Relaxed crystal structures

TlOsOBr4 (C2/m), relaxed in r2SCAN+rVV10:
{"group": "C2/m", "cell": {"a": 12.767, "b": 3.702, "c": 7.589, "beta": 108.07}, "sites": [["Tl", "2a", 0, 0, 0], ["Os", "2d", 0, 0.5, 0.5], ["O", "2c", 0, 0, 0.5], ["Br", "4i", 0.353, 0, 0.1899], ["Br", "4i", 0.3591, 0, 0.6661]]}

OsOBr2 (Immm), relaxed in r2SCAN+rVV10:
{"group": "Immm", "cell": {"a": 3.701, "b": 3.767, "c": 11.911}, "sites": [["Os", "2a", 0, 0, 0], ["O", "2b", 0.5, 0, 0], ["Br", "4j", 0, 0.5, 0.1423]]}

TlOs2O2Br4 (Cmmm), relaxed in r2SCAN+rVV10:
{"group": "Cmmm", "cell": {"a": 7.473, "b": 7.677, "c": 7.267}, "sites": [["Tl", "2d", 0, 0, 0.5], ["Os", "4g", 0.2512, 0, 0], ["O", "2a", 0, 0, 0], ["O", "2b", 0.5, 0, 0], ["Br", "8m", 0.25, 0.25, 0.2329]]}

Os2O2Br5 (Cmmm), relaxed in r2SCAN+rVV10:
{"group": "Cmmm", "cell": {"a": 7.343, "b": 7.499, "c": 7.825}, "sites": [["Br", "2d", 0, 0, 0.5], ["Os", "4g", 0.2491, 0, 0], ["O", "2a", 0, 0, 0], ["O", "2b", 0.5, 0, 0], ["Br", "8m", 0.25, 0.25, 0.2171]]}

OsO2Br2 (I4/mmm), relaxed in r2SCAN+rVV10:
{"group": "I4/mmm", "cell": {"a": 3.694, "c": 15.061}, "sites": [["Os", "2a", 0, 0, 0], ["O", "4c", 0, 0.5, 0], ["Br", "4e", 0, 0, 0.1656]]}

Os3O8 (Cmmm), relaxed in r2SCAN+rVV10:
{"group": "Cmmm", "cell": {"a": 19.857, "b": 3.82, "c": 3.704}, "sites": [["Os", "2a", 0, 0, 0], ["Os", "4g", 0.1865, 0, 0], ["O", "2b", 0.5, 0, 0], ["O", "2d", 0, 0, 0.5], ["O", "4g", 0.0929, 0, 0], ["O", "4g", 0.2887, 0, 0], ["O", "4h", 0.1878, 0, 0.5]]}

OsO3 (Pm-3m), relaxed in r2SCAN:
{"group": "Pm-3m", "cell": {"a": 3.729}, "sites": [["Os", "1a", 0, 0, 0], ["O", "3d", 0.5, 0, 0]]}

Os3O8Br2 (I4/mmm), relaxed in r2SCAN+rVV10:
{"group": "I4/mmm", "cell": {"a": 3.713, "c": 30.006}, "sites": [["Os", "2a", 0, 0, 0], ["Os", "4e", 0, 0, 0.1252], ["O", "4c", 0, 0.5, 0], ["O", "4e", 0, 0, 0.0614], ["O", "8g", 0, 0.5, 0.1252], ["Br", "4e", 0, 0, 0.2068]]}

TlOs3O9 (P6/mmm), relaxed in r2SCAN+rVV10:
{"group": "P6/mmm", "cell": {"a": 7.267, "c": 3.709}, "sites": [["Tl", "1b", 0, 0, 0.5], ["Os", "3f", 0.5, 0, 0], ["O", "3g", 0.5, 0, 0.5], ["O", "6l", 0.2064, 0.4128, 0]]}

Os2O3Br4 (Pmmm), relaxed in r2SCAN+rVV10:
{"group": "Pmmm", "cell": {"a": 3.689, "b": 3.712, "c": 13.535}, "sites": [["Os", "1a", 0, 0, 0], ["O", "1b", 0.5, 0, 0], ["Br", "2r", 0, 0.5, 0.1269], ["Os", "1d", 0.5, 0, 0.5], ["O", "1c", 0, 0, 0.5], ["O", "1h", 0.5, 0.5, 0.5], ["Br", "2s", 0.5, 0, 0.3153]]}

Os2O3Br4 (Pmmm), relaxed in vdW-DF-cx:
{"group": "Pmmm", "cell": {"a": 3.7, "b": 3.724, "c": 13.419}, "sites": [["Os", "1a", 0, 0, 0], ["O", "1b", 0.5, 0, 0], ["Br", "2r", 0, 0.5, 0.1276], ["Os", "1d", 0.5, 0, 0.5], ["O", "1c", 0, 0, 0.5], ["O", "1h", 0.5, 0.5, 0.5], ["Br", "2s", 0.5, 0, 0.3127]]}

Os3O6Br4 (Pmmm), relaxed in r2SCAN+rVV10:
{"group": "Pmmm", "cell": {"a": 3.7, "b": 3.717, "c": 17.299}, "sites": [["Os", "1a", 0, 0, 0], ["O", "1b", 0.5, 0, 0], ["Br", "2r", 0, 0.5, 0.099], ["Os", "2s", 0.5, 0, 0.3911], ["O", "1d", 0.5, 0, 0.5], ["O", "2q", 0, 0, 0.3898], ["O", "2t", 0.5, 0.5, 0.3899], ["Br", "2s", 0.5, 0, 0.2483]]}
